Relaxed surfaces of Ti4C3N (Pm-3m)

Miller indices refer to the conventional cell with roughly a = 4.3 Å. A slab's termination, or an adsorbate's site, needn't be the most stable one. Unless it was free, the lattice is the bulk crystal's, which may come from another functional.

A (100) slab with CNTi2 beyond the crystal's formula (C10N4Ti14), relaxed in r2SCAN:
28
Lattice="4.3011 0 0 0 4.3011 0 0 0 27.6034" pbc="T T F"
C 0 0 7.284
Ti 2.151 0 7.447
Ti 0 2.151 7.447
N 2.151 2.151 7.387
Ti 0 0 9.535
C 2.151 0 9.479
C 0 2.151 9.479
Ti 2.151 2.151 9.533
C 0 0 11.639
Ti 2.151 0 11.666
Ti 0 2.151 11.666
N 2.151 2.151 11.662
Ti 0 0 13.802
C 2.151 0 13.802
C 0 2.151 13.802
Ti 2.151 2.151 13.802
Ti 2.151 0 15.937
Ti 0 2.151 15.937
N 2.151 2.151 15.941
C 0 0 15.964
Ti 0 0 18.068
C 2.151 0 18.124
C 0 2.151 18.124
Ti 2.151 2.151 18.071
Ti 2.151 0 20.157
Ti 0 2.151 20.157
N 2.151 2.151 20.217
C 0 0 20.32

A (100) slab with N2Ti4 beyond the crystal's formula (C12N6Ti20), relaxed in r2SCAN:
38
Lattice="6.0827 0 0 0 6.0827 0 0 0 23.3023" pbc="T T F"
C 0 0 7.328
N 3.041 0 7.311
N 0 3.041 7.311
Ti 1.457 1.457 7.465
Ti 4.625 1.457 7.465
Ti 1.457 4.625 7.465
Ti 4.625 4.625 7.465
C 1.525 1.525 9.477
C 4.558 1.525 9.477
C 1.525 4.558 9.477
C 4.558 4.558 9.477
Ti 0 0 9.573
Ti 3.041 0 9.551
Ti 0 3.041 9.551
Ti 3.041 3.041 9.58
C 0 0 11.651
N 3.041 0 11.651
Ti 1.516 1.516 11.651
Ti 4.566 1.516 11.651
N 0 3.041 11.651
C 3.041 3.041 11.651
Ti 1.516 4.566 11.651
Ti 4.566 4.566 11.651
Ti 0 0 13.73
Ti 3.041 3.041 13.723
Ti 3.041 0 13.751
C 1.525 1.525 13.825
C 4.558 1.525 13.825
Ti 0 3.041 13.751
C 1.525 4.558 13.825
C 4.558 4.558 13.825
Ti 1.457 1.457 15.838
Ti 4.625 1.457 15.838
Ti 1.457 4.625 15.838
Ti 4.625 4.625 15.838
C 0 0 15.975
N 3.041 0 15.991
N 0 3.041 15.991
